Relaxed crystal structures

SrUO4 (Pbcm), relaxed in PBEsol:
{"group": "Pbcm", "cell": {"a": 5.492, "b": 7.92, "c": 8.094}, "sites": [["Sr", "4d", 0.4784, 0.197, 0.25], ["U", "4a", 0, 0, 0], ["O", "4c", 0.1718, 0.25, 0], ["O", "4d", 0.1361, 0.5342, 0.25], ["O", "8e", 0.3034, 0.5815, 0.5804]]}
